Relaxed crystal structures

Sr2Zr7O16 (R-3), relaxed in PBE0:
{"group": "R-3", "cell": {"a": 6.398, "c": 26.764}, "sites": [["Sr", "6c", 0, 0, 0.3335], ["Zr", "3a", 0, 0, 0], ["Zr", "18f", 0.0015, 0.3712, 0.885], ["O", "6c", 0, 0, 0.2365], ["O", "6c", 0, 0, 0.4285], ["O", "18f", 0.0057, 0.2797, 0.9576], ["O", "18f", 0.0136, 0.2908, 0.1368]]}
